Relaxed structures: PdNiF6

Shear strain was applied to PdNiF6 between [0001] and [11-20]. The strain is the decrease of the right angle between them, in hundredths of a radian. Only the atoms relaxed in the strained cells.

PdNiF6 (R-3), spin-polarized, relaxed in WC (SIESTA):
{"group": "R-3", "cell": {"a": 4.861, "c": 13.488}, "sites": [["F", "18f", 0.0012, 0.3463, 0.7492], ["Ni", "3a", 0, 0, 0], ["Pd", "3b", 0, 0, 0.5]]}

PdNiF6 (R-3), +0.75% shear strain between [0001] and [11-20], spin-polarized, relaxed in HSE06 (our DFT code):
{"group": "P-1", "cell": {"a": 5.02, "b": 5.02, "c": 5.333, "alpha": 89.82, "beta": 62.13, "gamma": 60.0}, "sites": [["F", "2i", 0.1308, 0.6091, 0.7464], ["F", "2i", 0.1362, 0.7419, 0.2559], ["F", "2i", 0.4849, 0.1251, 0.2565], ["Ni", "1a", 0, 0, 0], ["Pd", "1g", 0, 0.5, 0.5]]}

PdNiF6 (R-3), +0.75% shear strain between [0001] and [11-20], spin-polarized, relaxed in PBEsol (our DFT code):
{"group": "P-1", "cell": {"a": 4.912, "b": 4.912, "c": 5.283, "alpha": 62.5, "beta": 89.82, "gamma": 60.0}, "sites": [["F", "2i", 0.1063, 0.5022, 0.2488], ["F", "2i", 0.2487, 0.8544, 0.7515], ["F", "2i", 0.3924, 0.8579, 0.2463], ["Ni", "1a", 0, 0, 0], ["Pd", "1f", 0.5, 0, 0.5]]}

PdNiF6 (R-3), +0.75% shear strain between [0001] and [11-20], spin-polarized, relaxed in r2SCAN (our DFT code):
{"group": "P-1", "cell": {"a": 4.887, "b": 4.887, "c": 5.296, "alpha": 62.73, "beta": 89.82, "gamma": 60.0}, "sites": [["F", "2i", 0.1044, 0.4955, 0.2516], ["F", "2i", 0.2524, 0.8488, 0.7488], ["F", "2i", 0.4009, 0.853, 0.2492], ["Ni", "1a", 0, 0, 0], ["Pd", "1f", 0.5, 0, 0.5]]}

PdNiF6 (R-3), +0.75% shear strain between [0001] and [11-20], spin-polarized, relaxed in r2SCAN+rVV10 (our DFT code):
{"group": "P-1", "cell": {"a": 4.818, "b": 4.818, "c": 5.272, "alpha": 89.82, "beta": 63.01, "gamma": 60.0}, "sites": [["F", "2i", 0.1551, 0.5914, 0.7508], ["F", "2i", 0.159, 0.7478, 0.251], ["F", "2i", 0.4959, 0.0963, 0.2514], ["Ni", "1a", 0, 0, 0], ["Pd", "1g", 0, 0.5, 0.5]]}

PdNiF6 (R-3), +0.75% shear strain between [0001] and [11-20], spin-polarized, relaxed in WC (SIESTA):
{"group": "P-1", "cell": {"a": 4.86, "b": 4.86, "c": 5.285, "alpha": 89.82, "beta": 62.83, "gamma": 60.0}, "sites": [["F", "2i", 0.1526, 0.5972, 0.7536], ["F", "2i", 0.156, 0.7511, 0.2482], ["F", "2i", 0.4979, 0.9041, 0.7516], ["Ni", "1a", 0, 0, 0], ["Pd", "1g", 0, 0.5, 0.5]]}

PdNiF6 (R-3), +1.5% shear strain between [0001] and [11-20], spin-polarized, relaxed in HSE06 (our DFT code):
{"group": "P-1", "cell": {"a": 5.02, "b": 5.02, "c": 5.318, "alpha": 89.64, "beta": 62.24, "gamma": 60.0}, "sites": [["F", "2i", 0.1295, 0.6092, 0.7481], ["F", "2i", 0.1368, 0.7428, 0.2564], ["F", "2i", 0.484, 0.1269, 0.2577], ["Ni", "1a", 0, 0, 0], ["Pd", "1g", 0, 0.5, 0.5]]}

PdNiF6 (R-3), +1.5% shear strain between [0001] and [11-20], spin-polarized, relaxed in PBEsol (our DFT code):
{"group": "P-1", "cell": {"a": 4.912, "b": 4.912, "c": 5.267, "alpha": 62.62, "beta": 89.64, "gamma": 60.0}, "sites": [["F", "2i", 0.108, 0.5015, 0.2497], ["F", "2i", 0.248, 0.8537, 0.7509], ["F", "2i", 0.3921, 0.8592, 0.2447], ["Ni", "1a", 0, 0, 0], ["Pd", "1f", 0.5, 0, 0.5]]}

PdNiF6 (R-3), +1.5% shear strain between [0001] and [11-20], spin-polarized, relaxed in r2SCAN (our DFT code):
{"group": "P-1", "cell": {"a": 4.887, "b": 4.887, "c": 5.28, "alpha": 89.63, "beta": 62.85, "gamma": 60.0}, "sites": [["F", "2i", 0.146, 0.5993, 0.7522], ["F", "2i", 0.1519, 0.7483, 0.2518], ["F", "2i", 0.4947, 0.1061, 0.2525], ["Ni", "1a", 0, 0, 0], ["Pd", "1g", 0, 0.5, 0.5]]}

PdNiF6 (R-3), +1.5% shear strain between [0001] and [11-20], spin-polarized, relaxed in r2SCAN+rVV10 (our DFT code):
{"group": "P-1", "cell": {"a": 4.818, "b": 4.818, "c": 5.256, "alpha": 89.63, "beta": 63.14, "gamma": 60.0}, "sites": [["F", "2i", 0.1542, 0.5916, 0.7522], ["F", "2i", 0.1598, 0.7484, 0.2516], ["F", "2i", 0.4951, 0.0981, 0.2522], ["Ni", "1a", 0, 0, 0], ["Pd", "1g", 0, 0.5, 0.5]]}

PdNiF6 (R-3), +1.5% shear strain between [0001] and [11-20], spin-polarized, relaxed in WC (SIESTA):
{"group": "P-1", "cell": {"a": 4.86, "b": 4.86, "c": 5.27, "alpha": 89.63, "beta": 62.95, "gamma": 60.0}, "sites": [["F", "2i", 0.1518, 0.5975, 0.7549], ["F", "2i", 0.1566, 0.7517, 0.2488], ["F", "2i", 0.4986, 0.9024, 0.7507], ["Ni", "1a", 0, 0, 0], ["Pd", "1g", 0, 0.5, 0.5]]}

PdNiF6 (R-3), +2.25% shear strain between [0001] and [11-20], spin-polarized, relaxed in HSE06 (our DFT code):
{"group": "P-1", "cell": {"a": 5.02, "b": 5.02, "c": 5.302, "alpha": 89.45, "beta": 62.36, "gamma": 60.0}, "sites": [["F", "2i", 0.1283, 0.6094, 0.7497], ["F", "2i", 0.1373, 0.7436, 0.257], ["F", "2i", 0.4831, 0.1287, 0.2588], ["Ni", "1a", 0, 0, 0], ["Pd", "1g", 0, 0.5, 0.5]]}

PdNiF6 (R-3), +2.25% shear strain between [0001] and [11-20], spin-polarized, relaxed in PBEsol (our DFT code):
{"group": "P-1", "cell": {"a": 4.912, "b": 4.912, "c": 5.252, "alpha": 62.74, "beta": 89.45, "gamma": 60.0}, "sites": [["F", "2i", 0.1097, 0.5009, 0.2507], ["F", "2i", 0.2474, 0.8529, 0.7502], ["F", "2i", 0.3919, 0.8604, 0.2432], ["Ni", "1a", 0, 0, 0], ["Pd", "1f", 0.5, 0, 0.5]]}

PdNiF6 (R-3), +2.25% shear strain between [0001] and [11-20], spin-polarized, relaxed in r2SCAN (our DFT code):
{"group": "P-1", "cell": {"a": 4.887, "b": 4.887, "c": 5.265, "alpha": 89.45, "beta": 62.97, "gamma": 60.0}, "sites": [["F", "2i", 0.145, 0.5995, 0.7536], ["F", "2i", 0.1526, 0.7489, 0.2524], ["F", "2i", 0.4939, 0.1079, 0.2534], ["Ni", "1a", 0, 0, 0], ["Pd", "1g", 0, 0.5, 0.5]]}

PdNiF6 (R-3), +2.25% shear strain between [0001] and [11-20], spin-polarized, relaxed in r2SCAN+rVV10 (our DFT code):
{"group": "P-1", "cell": {"a": 4.818, "b": 4.818, "c": 5.241, "alpha": 89.45, "beta": 63.26, "gamma": 60.0}, "sites": [["F", "2i", 0.1533, 0.5919, 0.7535], ["F", "2i", 0.1605, 0.749, 0.2521], ["F", "2i", 0.4944, 0.0998, 0.253], ["Ni", "1a", 0, 0, 0], ["Pd", "1g", 0, 0.5, 0.5]]}

PdNiF6 (R-3), +2.25% shear strain between [0001] and [11-20], spin-polarized, relaxed in WC (SIESTA):
{"group": "P-1", "cell": {"a": 4.86, "b": 4.86, "c": 5.254, "alpha": 89.45, "beta": 63.07, "gamma": 60.0}, "sites": [["F", "2i", 0.1507, 0.5978, 0.7563], ["F", "2i", 0.1575, 0.7523, 0.2495], ["F", "2i", 0.4992, 0.9007, 0.7497], ["Ni", "1a", 0, 0, 0], ["Pd", "1g", 0, 0.5, 0.5]]}
